Relaxed structures from a DFT study of these cases:
- an O vacancy with 2 N in place of 2 O beside it near the interface of amorphous SiO2 on amorphous InGaZnO4 (model 2)
- an O vacancy near the interface of amorphous SiO2 on amorphous InGaZnO4 (model 2)

They can include metastable forms and reference structures, such as a clean host or a free molecule. Learned potentials proposed many of the starting structures, and made any amorphous part.

A periodic cell (Ga20In20N2O147Si35Zn20, charge +4), relaxed in r2SCAN:
244
Lattice="11 0 0 0 11 0 0 0 26.7144" pbc="T T T"
In 8.377 5.744 0.03
In 0.036 9.046 0.067
Zn 9.044 1.177 0.208
O 7.015 1.448 0.183
O 3.552 9.03 0.175
O 7.259 3.934 0.536
Zn 10.768 3.526 0.551
O 6.719 6.882 0.748
Zn 5.897 0.134 0.893
O 6.817 9.459 0.915
Ga 2.594 10.505 1.102
O 9.76 10.578 1.056
Zn 2.683 7.548 1.225
O 9.776 7.881 1.335
Zn 2.393 2.532 1.663
O 3.961 6.216 1.699
O 4.272 0.036 1.804
O 9.613 2.425 1.818
O 1.478 9.178 1.825
O 1.078 4.072 1.961
O 9.119 5.344 2.048
O 1.668 0.833 2.205
Zn 10.74 6.559 2.288
In 8.464 9.206 2.295
Zn 10.582 0.713 2.466
In 7.909 3.418 2.551
In 5.735 6.638 2.583
O 1.509 6.832 2.93
O 3.446 3.238 3.075
In 2.84 5.209 3.16
O 6.644 2.001 3.411
O 7.472 7.62 3.468
Ga 4.621 10.225 3.452
O 6.785 5.047 3.619
Ga 1.66 8.587 3.627
O 9.016 10.802 3.56
In 0.053 3.561 3.676
O 3.567 8.73 3.732
Ga 8.52 5.974 3.775
O 6.427 10.145 3.791
Zn 4.843 2.357 4.01
O 0.165 1.594 4.226
Zn 1.976 0.869 4.295
O 9.175 4.03 4.353
O 4.474 6.202 4.432
O 10.074 6.762 4.364
O 3.916 0.575 4.513
Ga 7.362 0.651 4.459
O 0.95 10.003 4.629
O 1.534 4.631 5.039
Zn 6.942 8.62 5.169
Zn 10.127 10.979 5.172
Ga 5.803 5.107 5.313
Ga 3.753 7.665 5.446
O 4.631 3.602 5.632
O 1.809 7.746 5.552
O 8.699 1.224 5.681
In 0.276 6.285 5.989
O 5.077 8.933 5.992
Ga 2.789 3.602 6.056
O 6.258 0.908 6.212
O 2.309 1.806 6.188
O 6.708 6.721 6.163
O 8.4 9.466 6.179
In 9.089 3.175 6.347
O 7.149 4.2 6.362
Ga 1.179 9.464 6.456
In 4.411 10.968 6.501
O 0.022 10.934 6.917
O 9.685 5.22 6.971
O 3.922 6.636 7.05
Zn 6.167 2.683 7.176
Ga 7.891 5.783 7.241
Zn 7.895 0.3 7.338
O 2.746 9.905 7.283
Ga 0.912 1.454 7.402
O 10.84 2.924 7.496
Zn 5.546 7.622 7.544
O 0 8.357 7.522
Ga 9.141 8.779 7.686
O 2.692 4.068 7.835
O 8.007 2.218 8.107
Ga 2.922 5.858 8.346
O 8.665 7.165 8.435
O 1.034 6.116 8.493
O 4.497 0.655 8.559
Zn 10.991 4.46 8.638
Zn 3.332 2.476 8.818
O 5.379 3.102 8.877
O 6.907 5.443 8.878
O 8.361 10.023 8.86
O 5.489 8.75 9.017
O 1.712 1.327 9.068
Ga 0.822 7.879 9.182
In 3.657 9.795 9.201
O 2.624 7.952 9.614
Ga 8.594 2.613 9.791
Ga 5.508 4.658 9.841
O 4.036 5.772 9.819
Ga 8.334 5.993 9.893
O 9.978 1.445 10.097
O 9.364 4.417 10.061
Zn 9.667 10.554 10.221
In 5.354 1.463 10.375
O 0.044 9.036 10.445
In 6.923 9.005 10.444
Ga 0.718 1.911 10.49
O 1.013 3.748 10.725
O 3.77 2.795 10.763
O 7.344 2.17 11.098
O 3.357 10.59 11.083
Ga 3.682 7.128 11.164
O 7.992 7.193 11.195
O 5.972 10.721 11.324
Ga 2.693 3.957 11.617
O 6.092 4.861 11.564
O 8.548 9.818 11.698
Zn 10.562 4.605 11.845
O 5.322 7.953 11.84
In 1.494 10.018 11.789
O 0.863 1.029 12.078
O 3.031 5.691 12.243
N 10.901 6.415 12.243
In 9.6 8.127 12.434
O 2.711 8.261 12.354
In 7.431 0.433 12.644
Zn 6.918 3.476 12.622
In 6.653 6.481 12.812
In 4.319 9.742 12.827
Zn 1.434 7.038 13.194
O 2.531 3.425 13.363
O 0.302 9.064 13.411
O 6.105 2.014 13.516
N 10.253 3.623 13.46
O 7.904 4.853 13.602
O 9.014 0.877 13.809
In 0.847 2.173 13.849
O 2.436 10.496 13.831
O 8.164 7.582 13.897
O 5.684 10.631 14.126
In 3.389 5.069 14.3
O 5.195 6.265 14.372
Si 9.067 4.26 14.594
Si 1.134 9.915 14.57
Si 5.573 1.135 14.792
O 0.144 0.14 14.996
O 2.083 6.564 15.044
Si 9.497 0.096 15.124
O 4.085 1.555 15.24
O 8.85 9.626 15.205
O 8.33 3.104 15.436
Si 8.106 8.213 15.403
O 3.961 8.267 15.591
O 1.585 2.545 15.681
O 9.742 5.244 15.7
Si 5.232 7.263 15.693
O 6.525 8.199 15.757
O 1.4 8.982 15.844
O 6.575 1.286 16.057
Si 2.467 7.799 16.08
Si 3.088 2.439 16.151
O 3.819 4.007 16.16
O 9.152 0.851 16.492
Si 7.981 1.955 16.521
O 8.841 7.441 16.592
O 5.039 6.239 16.924
Si 9.322 5.985 17.106
Si 4.607 4.769 17.439
O 2.524 7.493 17.641
O 3.082 1.95 17.665
O 5.883 3.912 17.836
O 8.13 5.195 17.851
O 8.004 2.54 18.011
O 10.5 6.208 18.177
O 0.688 0.79 18.433
Si 7.364 3.931 18.508
O 3.603 4.851 18.666
Si 1.96 1.777 18.814
Si 2.535 7.926 19.214
O 1.352 3.199 19.27
O 9.821 9.785 19.293
O 2.936 9.469 19.46
Si 10.805 0.064 19.597
Si 10.813 6.562 19.742
O 1.085 7.547 19.787
O 2.848 1.088 19.983
O 3.609 7.059 20.029
O 7.348 3.957 20.11
Si 3.752 5.468 20.173
O 9.876 1.143 20.397
O 0.077 5.155 20.518
O 9.646 7.429 20.475
Si 2.52 10.61 20.545
Si 9.255 8.992 20.634
Si 1.216 4.004 20.668
O 0.917 10.526 20.665
O 5.207 5.254 20.763
O 2.607 4.752 21.046
O 7.67 9.056 21.016
Si 6.474 4.493 21.366
Si 9.366 0.599 21.843
O 0.951 2.876 21.801
O 9.795 9.977 21.881
O 7.747 0.543 21.976
O 3.16 10.483 21.998
O 7.342 5.536 22.218
O 5.911 3.274 22.265
Si 7.205 10.017 22.265
O 5.619 9.873 22.366
O 10.033 1.506 23
Si 4.368 10.629 23.034
Si 0.456 2.263 23.194
O 4.846 1.128 23.386
O 9.613 4.973 23.395
O 8.869 7.403 23.403
Si 8.268 5.887 23.476
Si 5.316 2.645 23.604
O 7.805 9.705 23.761
O 1.398 1.218 24.04
O 3.974 3.398 24.196
O 0.475 3.473 24.264
O 0.935 6.019 24.288
Si 8.867 8.671 24.405
O 3.876 9.946 24.417
Si 10.781 4.896 24.483
O 6.463 2.803 24.764
O 3.218 7.355 24.83
O 7.527 5.626 24.874
O 10.286 9.238 24.882
Si 2.054 6.376 25.396
Si 4.012 8.664 25.371
O 5.596 8.328 25.462
Si 1.227 1.263 25.654
Si 3.479 3.539 25.717
O 8.188 8.13 25.818
O 2.744 4.963 25.942
O 10.225 4.925 26.039
O 10.808 1.816 26.223
O 2.401 2.359 26.274
O 1.545 10.81 26.3
Si 6.37 2.896 26.372
Si 6.751 8.228 26.549
O 1.3 7.154 26.614
O 4.767 3.18 26.697

A periodic cell (Ga20In20N2O147Si35Zn20, charge +4), relaxed in r2SCAN:
244
Lattice="11 0 0 0 11 0 0 0 26.7144" pbc="T T T"
In 8.35 5.717 0.028
In 0.02 9.054 0.091
Zn 9.024 1.165 0.206
O 6.996 1.433 0.164
O 3.537 9.033 0.198
O 7.237 3.918 0.534
Zn 10.733 3.519 0.581
O 6.71 6.879 0.759
Zn 5.889 0.128 0.907
O 6.82 9.459 0.925
Ga 2.58 10.53 1.12
O 9.742 10.582 1.092
Zn 2.654 7.581 1.266
O 9.758 7.898 1.364
Zn 2.364 2.55 1.678
O 3.926 6.228 1.697
O 4.254 0.067 1.803
O 9.566 2.4 1.804
O 1.46 9.209 1.851
O 1.04 4.075 1.989
O 9.094 5.328 2.031
O 1.649 0.849 2.235
Zn 10.718 6.554 2.292
In 8.441 9.206 2.337
Zn 10.56 0.74 2.487
In 7.873 3.391 2.554
In 5.701 6.638 2.584
O 1.503 6.869 2.89
O 3.46 3.265 3.043
In 2.813 5.225 3.186
O 6.612 1.975 3.41
Ga 4.598 10.242 3.447
O 7.44 7.602 3.486
O 6.74 5.032 3.599
O 9.021 10.79 3.612
In 0.041 3.626 3.74
Ga 1.647 8.617 3.67
O 3.561 8.743 3.711
Ga 8.479 5.941 3.759
O 6.406 10.135 3.761
Zn 4.812 2.36 4.034
O 0.146 1.634 4.242
Zn 1.953 0.894 4.34
O 9.123 4.003 4.349
O 10.061 6.698 4.293
O 4.438 6.21 4.436
O 3.885 0.576 4.531
Ga 7.336 0.631 4.476
O 0.93 10.045 4.675
O 1.502 4.681 5.033
Zn 10.166 0.039 5.202
Zn 6.856 8.596 5.155
Ga 5.765 5.088 5.302
Ga 3.716 7.66 5.464
O 1.806 7.757 5.494
O 4.565 3.627 5.627
O 8.691 1.194 5.703
In 0.156 6.418 6.037
O 5.04 8.919 6.012
O 6.23 0.916 6.148
Ga 2.738 3.683 6.096
O 2.292 1.867 6.21
O 6.636 6.652 6.18
O 7.111 4.136 6.322
O 8.166 9.492 6.253
In 9.068 3.155 6.363
Ga 1.091 9.418 6.524
In 4.379 10.942 6.513
O 9.621 5.209 6.977
O 0.016 10.962 6.983
O 3.847 6.704 7.098
O 10.758 8.244 7.113
Zn 6.143 2.64 7.156
Ga 7.8 5.694 7.279
O 2.679 9.889 7.318
Zn 7.822 0.246 7.359
Ga 0.931 1.48 7.446
O 10.811 2.925 7.532
Zn 5.538 7.599 7.554
Ga 9.049 8.686 7.641
O 2.56 4.247 7.836
O 7.977 2.172 8.106
O 8.432 7.13 8.447
O 4.781 0.27 8.535
Ga 2.846 6.039 8.462
Zn 10.959 4.526 8.592
O 0.927 6.204 8.664
O 5.216 2.959 8.781
Zn 3.227 2.799 8.932
O 6.946 5.129 8.918
O 8.382 9.96 8.879
O 1.789 1.49 9.101
O 5.43 8.447 9.201
In 3.638 9.616 9.188
O 2.671 7.766 9.74
Ga 8.572 2.608 9.789
Ga 5.455 4.46 9.9
O 4.062 5.673 9.856
Ga 8.27 5.903 9.928
O 9.988 1.466 10.11
O 9.396 4.389 10.116
Ga 0.827 7.451 10.099
Zn 9.755 10.541 10.15
In 5.184 1.27 10.336
In 6.999 8.955 10.429
O 0.253 9.252 10.409
Ga 0.697 2.014 10.503
O 3.971 2.989 10.841
O 1.099 3.82 10.769
O 7.277 2.133 11.044
O 3.485 10.712 10.992
Ga 3.888 7.109 11.19
O 8.071 7.156 11.212
O 6.033 10.644 11.367
O 6.191 4.873 11.551
Ga 2.742 4.044 11.671
N 0.144 6.684 11.735
O 8.628 9.818 11.673
In 1.627 10.161 11.793
Zn 10.646 4.787 11.872
O 5.471 7.912 11.939
O 0.932 1.126 12.074
O 3.105 5.77 12.31
O 2.891 8.387 12.3
In 9.71 8.163 12.385
In 7.501 0.454 12.589
Zn 6.899 3.441 12.585
In 6.779 6.454 12.849
In 4.452 9.757 12.805
Zn 1.547 7.158 13.102
O 2.567 3.491 13.407
O 0.432 9.042 13.434
O 6.181 1.996 13.545
N 10.412 3.733 13.496
O 8.004 4.771 13.572
O 9.051 0.876 13.804
O 2.499 10.589 13.806
In 0.913 2.187 13.872
O 8.378 7.485 13.906
O 5.737 10.625 14.172
In 3.431 5.124 14.352
O 5.3 6.209 14.404
Si 9.144 4.228 14.614
Si 1.228 9.955 14.565
Si 5.638 1.127 14.82
O 0.197 0.159 14.966
O 2.119 6.641 15.016
Si 9.552 0.087 15.105
O 8.955 9.595 15.172
O 4.154 1.578 15.264
Si 8.241 8.172 15.385
O 8.418 3.081 15.465
O 4.074 8.245 15.599
O 1.644 2.551 15.709
O 9.796 5.233 15.714
Si 5.34 7.237 15.698
O 6.648 8.154 15.688
O 1.554 9.082 15.865
O 6.628 1.286 16.093
Si 2.557 7.84 16.074
Si 3.152 2.454 16.174
O 3.874 4.027 16.183
O 9.2 0.808 16.492
Si 8.046 1.932 16.541
O 8.932 7.433 16.623
O 5.146 6.242 16.955
Si 9.387 5.968 17.134
Si 4.68 4.776 17.459
O 2.587 7.505 17.633
O 3.133 1.966 17.691
O 5.939 3.893 17.859
O 8.188 5.175 17.865
O 8.074 2.522 18.03
O 10.562 6.175 18.207
O 0.724 0.811 18.442
Si 7.421 3.909 18.526
O 3.654 4.869 18.668
Si 1.999 1.792 18.829
Si 2.581 7.94 19.206
O 1.394 3.215 19.29
O 9.845 9.799 19.295
O 2.975 9.484 19.456
Si 10.834 0.076 19.597
Si 10.866 6.569 19.764
O 1.128 7.566 19.776
O 2.875 1.096 20.005
O 3.645 7.074 20.037
O 7.395 3.934 20.129
Si 3.801 5.484 20.174
O 9.906 1.153 20.4
O 9.691 7.442 20.48
Si 2.548 10.612 20.55
O 0.141 5.178 20.561
Si 9.287 9.002 20.638
Si 1.272 4.017 20.692
O 5.268 5.278 20.737
O 0.944 10.526 20.661
O 7.701 9.06 21.025
O 2.672 4.755 21.058
Si 6.505 4.492 21.366
Si 9.39 0.61 21.844
O 0.999 2.887 21.822
O 9.825 9.99 21.885
O 7.77 0.547 21.977
O 3.175 10.465 22.007
O 7.372 5.535 22.216
O 5.897 3.293 22.265
Si 7.226 10.021 22.269
O 5.639 9.882 22.376
O 10.051 1.526 22.995
Si 4.38 10.628 23.043
Si 0.478 2.272 23.204
O 4.841 1.137 23.377
O 9.619 4.962 23.414
O 8.893 7.401 23.415
Si 8.284 5.889 23.482
Si 5.3 2.656 23.6
O 7.82 9.706 23.765
O 1.402 1.216 24.055
O 3.954 3.398 24.199
O 0.493 3.478 24.28
O 0.927 6.028 24.312
Si 8.873 8.669 24.418
O 3.89 9.954 24.435
Si 10.785 4.893 24.504
O 6.45 2.812 24.758
O 3.209 7.367 24.849
O 7.517 5.632 24.868
O 10.281 9.252 24.908
Si 2.046 6.387 25.419
Si 4.007 8.671 25.391
O 5.589 8.332 25.485
Si 1.214 1.27 25.666
Si 3.462 3.543 25.723
O 8.184 8.12 25.824
O 2.739 4.971 25.954
O 10.217 4.917 26.054
O 10.788 1.813 26.227
O 2.379 2.37 26.29
O 1.535 10.82 26.32
Si 6.351 2.883 26.366
O 1.29 7.17 26.632
Si 6.753 8.226 26.563
O 4.752 3.171 26.693

A periodic cell (Ga20In20N2O147Si35Zn20, charge +4), relaxed in r2SCAN:
244
Lattice="11 0 0 0 11 0 0 0 26.7144" pbc="T T T"
In 8.342 5.716 0.018
In 0.018 9.06 0.082
Zn 9.02 1.172 0.199
O 6.99 1.436 0.163
O 3.536 9.037 0.186
O 7.232 3.92 0.532
Zn 10.731 3.526 0.574
O 6.707 6.88 0.751
Zn 5.881 0.125 0.892
O 6.815 9.459 0.919
Ga 2.579 10.532 1.109
O 9.743 10.59 1.082
Zn 2.656 7.58 1.251
O 9.758 7.909 1.36
Zn 2.361 2.554 1.67
O 3.928 6.23 1.693
O 4.251 0.068 1.797
O 9.562 2.408 1.797
O 1.46 9.209 1.837
O 1.037 4.079 1.984
O 9.09 5.337 2.022
O 1.647 0.851 2.221
Zn 10.716 6.56 2.28
In 8.439 9.219 2.329
Zn 10.558 0.747 2.476
In 7.874 3.4 2.554
In 5.701 6.647 2.58
O 1.502 6.866 2.877
O 3.451 3.268 3.042
In 2.813 5.23 3.182
O 6.614 1.994 3.433
Ga 4.598 10.245 3.444
O 7.438 7.615 3.479
O 6.744 5.044 3.602
O 9.008 10.807 3.599
In 0.048 3.625 3.738
Ga 8.481 5.957 3.75
Ga 1.649 8.615 3.653
O 3.564 8.741 3.692
O 6.406 10.151 3.762
Zn 4.808 2.367 4.025
O 0.147 1.634 4.229
Zn 1.951 0.887 4.325
O 9.131 4.019 4.344
O 10.062 6.711 4.288
O 4.438 6.211 4.433
O 3.887 0.584 4.522
Ga 7.337 0.641 4.485
O 0.934 10.041 4.659
O 1.507 4.676 5.045
Zn 10.155 0.037 5.185
Zn 6.861 8.612 5.154
Ga 5.765 5.101 5.305
O 1.81 7.749 5.476
Ga 3.715 7.665 5.453
O 4.575 3.622 5.63
O 8.694 1.226 5.699
In 0.161 6.414 6.027
O 5.032 8.94 5.984
Ga 2.743 3.666 6.098
O 6.231 0.899 6.195
O 2.287 1.85 6.207
O 6.631 6.683 6.181
O 8.205 9.51 6.218
O 7.112 4.166 6.331
In 9.072 3.189 6.358
Ga 1.094 9.415 6.501
In 4.363 10.959 6.511
O 9.623 5.232 6.986
O 0.001 10.949 6.967
O 3.859 6.697 7.089
O 10.785 8.236 7.121
Zn 6.156 2.653 7.154
Zn 7.88 0.273 7.343
Ga 7.807 5.735 7.271
O 2.687 9.865 7.291
Ga 0.905 1.471 7.43
O 10.821 2.941 7.511
Zn 5.516 7.644 7.547
Ga 9.082 8.722 7.62
O 2.632 4.165 7.865
O 7.985 2.197 8.106
Ga 2.878 5.975 8.439
O 8.455 7.179 8.435
O 4.472 0.556 8.547
Zn 0.018 4.498 8.624
O 0.981 6.184 8.664
Zn 3.325 2.577 8.834
O 5.311 3.018 8.818
O 6.973 5.205 8.928
O 8.407 9.995 8.854
O 1.737 1.44 9.09
O 5.458 8.699 9.073
In 3.581 9.706 9.196
Ga 8.579 2.632 9.79
O 4.096 5.724 9.839
O 2.689 7.818 9.758
Ga 5.491 4.527 9.888
Ga 8.345 5.947 9.896
O 9.979 1.478 10.111
O 9.412 4.404 10.106
Ga 0.856 7.459 10.087
Zn 9.772 10.553 10.141
In 5.244 1.319 10.384
In 7.003 8.97 10.402
O 0.261 9.257 10.406
Ga 0.696 2.008 10.497
O 1.076 3.82 10.742
O 3.909 2.928 10.786
O 3.488 10.706 11.043
O 7.298 2.151 11.057
Ga 3.854 7.125 11.197
O 8.067 7.169 11.194
O 6.051 10.661 11.352
Ga 2.734 4.025 11.622
O 6.127 4.859 11.587
N 0.139 6.691 11.712
O 8.632 9.825 11.653
In 1.62 10.154 11.812
Zn 10.655 4.794 11.871
O 5.469 7.926 11.869
O 0.914 1.118 12.069
O 3.075 5.754 12.274
In 9.709 8.169 12.369
O 2.889 8.373 12.351
In 7.519 0.451 12.59
Zn 6.906 3.449 12.603
In 6.77 6.462 12.82
In 4.449 9.757 12.807
Zn 1.524 7.149 13.107
O 2.578 3.47 13.365
O 0.417 9.043 13.438
O 6.169 1.985 13.524
N 10.42 3.74 13.491
O 8.008 4.783 13.562
O 9.059 0.882 13.806
O 2.483 10.592 13.823
In 0.913 2.183 13.858
O 8.364 7.496 13.884
O 5.741 10.617 14.167
In 3.428 5.11 14.316
O 5.283 6.225 14.367
Si 9.15 4.235 14.604
Si 1.215 9.95 14.576
Si 5.633 1.123 14.807
O 0.191 0.154 14.985
O 2.116 6.62 15.008
Si 9.546 0.089 15.109
O 8.937 9.601 15.161
O 4.148 1.57 15.251
Si 8.228 8.175 15.367
O 8.421 3.086 15.452
O 4.059 8.245 15.586
O 1.646 2.569 15.687
O 9.796 5.24 15.706
Si 5.328 7.239 15.674
O 6.635 8.156 15.668
O 1.534 9.057 15.864
O 6.624 1.297 16.077
Si 2.548 7.823 16.065
Si 3.151 2.455 16.158
O 3.88 4.024 16.16
O 9.188 0.81 16.493
Si 8.041 1.94 16.531
O 8.919 7.438 16.605
O 5.145 6.237 16.925
Si 9.38 5.976 17.122
Si 4.676 4.776 17.439
O 2.589 7.493 17.625
O 3.126 1.967 17.674
O 5.933 3.897 17.853
O 8.179 5.183 17.852
O 8.069 2.531 18.019
O 10.552 6.185 18.196
O 0.721 0.807 18.428
Si 7.417 3.916 18.517
O 3.648 4.873 18.647
Si 1.995 1.789 18.815
Si 2.58 7.936 19.196
O 1.389 3.211 19.277
O 9.842 9.797 19.286
O 2.975 9.48 19.443
Si 10.833 0.073 19.586
Si 10.863 6.572 19.754
O 1.125 7.567 19.764
O 2.874 1.093 19.988
O 3.642 7.071 20.028
O 7.397 3.939 20.12
Si 3.798 5.48 20.156
O 9.907 1.152 20.389
O 0.138 5.177 20.545
O 9.691 7.442 20.477
Si 2.547 10.609 20.536
Si 9.285 9.003 20.632
O 0.944 10.521 20.647
Si 1.268 4.014 20.677
O 5.265 5.27 20.717
O 2.67 4.749 21.04
O 7.699 9.06 21.017
Si 6.504 4.495 21.356
Si 9.389 0.611 21.834
O 0.995 2.888 21.811
O 9.823 9.991 21.876
O 7.769 0.548 21.966
O 3.174 10.465 21.994
O 7.365 5.545 22.205
O 5.901 3.299 22.261
Si 7.224 10.024 22.26
O 5.637 9.886 22.364
O 10.049 1.528 22.985
Si 4.379 10.632 23.031
Si 0.474 2.276 23.194
O 4.837 1.142 23.363
O 9.613 4.967 23.404
O 8.886 7.405 23.409
Si 8.277 5.893 23.473
Si 5.299 2.66 23.593
O 7.816 9.71 23.757
O 1.399 1.222 24.047
O 3.954 3.402 24.192
O 0.488 3.482 24.269
O 0.922 6.032 24.301
Si 8.87 8.673 24.411
O 3.892 9.959 24.424
Si 10.779 4.898 24.493
O 6.446 2.81 24.755
O 3.204 7.372 24.835
O 7.51 5.632 24.858
O 10.279 9.254 24.898
Si 2.042 6.392 25.406
Si 4.005 8.674 25.379
O 5.586 8.332 25.476
Si 1.21 1.276 25.659
Si 3.459 3.549 25.714
O 8.181 8.125 25.818
O 2.736 4.977 25.943
O 10.212 4.921 26.044
O 10.786 1.82 26.22
O 2.375 2.377 26.282
O 1.533 10.824 26.309
Si 6.346 2.885 26.363
O 1.287 7.174 26.621
Si 6.749 8.227 26.555
O 4.747 3.176 26.688

A periodic cell (Ga20In20N2O147Si35Zn20, charge +2), relaxed in r2SCAN:
244
Lattice="11 0 0 0 11 0 0 0 26.7144" pbc="T T T"
In 8.35 5.785 0.077
In 10.974 9.048 0.088
O 3.48 9.063 0.149
Zn 8.999 1.184 0.22
O 6.961 1.473 0.172
Zn 10.707 3.537 0.603
O 7.2 3.97 0.573
O 6.651 6.905 0.762
Zn 5.858 0.172 0.929
O 6.759 9.483 0.923
O 9.707 10.575 1.03
Ga 2.528 10.523 1.108
Zn 2.644 7.57 1.25
O 9.722 7.853 1.344
Zn 2.329 2.555 1.705
O 3.925 6.242 1.739
O 4.219 0.035 1.805
O 9.538 2.424 1.809
O 1.436 9.189 1.849
O 1.005 4.078 2.017
O 9.06 5.35 2.095
O 1.615 0.849 2.196
In 8.431 9.223 2.282
Zn 10.688 6.569 2.358
Zn 10.533 0.732 2.454
In 7.874 3.442 2.58
In 5.7 6.645 2.619
O 1.46 6.844 2.966
O 3.434 3.277 3.065
In 2.791 5.235 3.194
O 6.6 1.996 3.378
O 7.448 7.624 3.483
Ga 4.57 10.216 3.45
O 8.938 10.816 3.552
O 6.742 5.064 3.674
Ga 1.624 8.588 3.667
In 0.036 3.577 3.78
Ga 8.489 5.984 3.843
O 3.531 8.721 3.755
O 6.372 10.144 3.784
Zn 4.803 2.348 3.996
O 0.122 1.594 4.248
Zn 1.922 0.824 4.271
Ga 7.334 0.652 4.432
O 9.128 4.057 4.396
O 3.875 0.567 4.505
O 4.418 6.213 4.489
O 10.054 6.732 4.463
O 0.906 9.986 4.68
O 1.519 4.64 5.059
Zn 6.899 8.634 5.161
Zn 10.071 10.992 5.158
Ga 5.751 5.137 5.359
Ga 3.705 7.665 5.511
O 4.617 3.58 5.619
O 1.788 7.751 5.603
O 8.648 1.297 5.656
Ga 2.77 3.585 6.026
O 5.031 8.95 6.01
O 2.298 1.785 6.14
O 8.374 9.508 6.099
O 6.19 0.912 6.193
In 0.23 6.325 6.152
O 6.657 6.763 6.213
In 8.986 3.261 6.383
O 7.041 4.261 6.46
Ga 1.101 9.43 6.54
In 4.344 10.966 6.506
O 10.952 10.928 6.939
O 9.527 5.323 7.143
Zn 6.07 2.675 7.154
O 3.953 6.645 7.151
Zn 7.861 0.372 7.276
Ga 0.843 1.491 7.284
O 10.843 3.02 7.337
O 2.701 9.871 7.311
Ga 7.735 5.833 7.414
Zn 5.532 7.725 7.573
O 10.919 8.305 7.603
Ga 9.126 8.84 7.602
O 2.798 4.019 7.802
O 7.907 2.261 8.066
O 1.046 6.082 8.244
Ga 2.891 5.806 8.352
O 8.332 7.438 8.525
O 4.473 0.586 8.582
Zn 10.919 4.485 8.645
Zn 3.388 2.396 8.735
O 8.407 10.162 8.753
O 1.7 1.379 8.918
O 5.372 3.045 8.922
O 6.97 5.479 9.113
O 5.402 8.771 9.104
In 3.503 9.743 9.238
Ga 0.626 7.674 9.492
Ga 8.511 2.655 9.744
O 2.565 7.809 9.703
O 9.963 1.549 9.899
Ga 5.528 4.617 9.861
O 9.293 4.345 10.028
O 3.785 5.464 10.023
Ga 8.657 6.186 9.994
Zn 9.932 10.631 9.953
In 7.135 8.992 10.18
Ga 0.69 2.086 10.255
O 0.44 9.462 10.29
O 1.004 3.924 10.43
In 5.213 1.269 10.514
O 3.672 2.692 10.688
N 10.469 6.707 10.745
O 7.328 2.079 11.07
O 3.55 10.74 11.118
Ga 2.713 4.206 11.248
Ga 3.463 7.162 11.248
O 7.783 7.23 11.308
O 8.778 9.848 11.441
O 6.182 10.546 11.38
O 5.829 4.621 11.651
Zn 10.613 4.872 11.669
O 0.81 1.209 11.811
O 5.15 7.692 11.855
In 1.587 10.315 11.905
In 9.728 8.137 12.158
O 2.425 5.944 12.255
In 7.78 0.445 12.444
O 2.803 8.622 12.477
Zn 6.792 3.327 12.667
In 6.5 6.282 12.706
In 4.67 9.616 12.654
O 2.504 3.41 12.895
O 6.152 1.685 13.369
N 10.359 3.883 13.359
Zn 1.623 7.383 13.41
O 0.394 8.937 13.398
In 0.798 2.265 13.61
O 7.808 4.73 13.601
O 9.218 0.475 13.881
O 9.093 7.329 13.928
O 1.388 0.235 14.097
O 4.815 5.72 14.18
In 2.889 4.836 14.301
O 5.344 10.473 14.356
Si 9.089 4.213 14.515
Si 5.452 1.037 14.712
O 6.657 7.305 14.727
Si 0.807 9.884 14.729
O 3.964 1.633 14.994
Si 8.184 7.868 15.114
O 8.019 9.469 15.095
O 2.051 6.585 15.171
O 8.492 2.882 15.257
O 1.744 3.146 15.316
Si 9.117 10.65 15.269
Si 5.265 6.729 15.367
O 4.248 7.963 15.533
O 1.954 9.147 15.579
O 10.53 9.986 15.676
O 9.584 5.133 15.778
O 6.372 1.479 15.984
Si 3.06 2.507 15.996
Si 2.712 7.822 16.054
O 3.938 3.906 16.219
Si 7.883 1.918 16.415
O 8.755 0.577 16.516
O 8.534 7.337 16.59
O 5.409 5.97 16.775
Si 9.163 5.94 17.139
O 2.716 1.767 17.348
Si 4.721 4.662 17.442
O 2.706 7.643 17.633
O 8.042 2.542 17.892
O 8.041 5.155 17.991
O 5.834 3.732 18.082
O 10.371 6.262 18.157
O 0.504 0.772 18.385
Si 7.368 3.82 18.596
O 3.635 4.995 18.561
Si 1.802 1.733 18.672
O 1.307 3.188 19.166
Si 2.579 7.953 19.225
O 9.76 9.741 19.335
O 2.983 9.476 19.539
Si 10.719 0.036 19.606
O 1.079 7.567 19.646
Si 10.805 6.584 19.7
O 2.797 1.1 19.78
Si 3.787 5.457 20.12
O 3.575 7.048 20.104
O 7.409 3.801 20.206
O 9.803 1.123 20.402
O 0.139 5.171 20.442
O 9.687 7.42 20.539
Si 2.502 10.685 20.505
Si 1.229 3.973 20.591
O 0.904 10.561 20.623
O 5.261 5.204 20.657
Si 9.231 8.968 20.703
O 2.663 4.65 20.944
O 7.642 9.018 21.069
Si 6.47 4.431 21.382
O 0.932 2.863 21.74
Si 9.323 0.589 21.863
O 9.776 9.982 21.912
O 7.704 0.529 21.988
O 3.156 10.714 21.957
O 5.813 3.253 22.271
O 7.286 5.487 22.264
O 5.566 9.891 22.348
Si 7.161 10.005 22.294
O 10.002 1.536 22.978
Si 4.335 10.665 23.037
Si 0.434 2.284 23.163
O 9.571 4.99 23.406
O 8.784 7.408 23.407
O 4.871 1.112 23.506
Si 8.212 5.883 23.525
Si 5.277 2.658 23.652
O 7.75 9.714 23.789
O 1.356 1.241 24.031
O 3.917 3.395 24.212
O 0.463 3.509 24.208
O 0.889 6.037 24.308
O 3.774 9.902 24.343
Si 8.814 8.666 24.425
Si 10.738 4.907 24.493
O 6.432 2.88 24.783
O 3.183 7.34 24.839
O 7.498 5.632 24.927
O 10.241 9.207 24.889
Si 2.007 6.384 25.421
Si 3.949 8.674 25.364
O 5.54 8.369 25.463
Si 1.169 1.284 25.652
Si 3.424 3.544 25.738
O 8.126 8.147 25.839
O 10.189 4.914 26.048
O 2.695 4.968 25.959
O 10.751 1.854 26.198
O 2.346 2.371 26.279
O 1.485 10.831 26.294
Si 6.33 2.935 26.397
O 1.263 7.165 26.634
Si 6.687 8.249 26.563
O 4.719 3.192 26.705
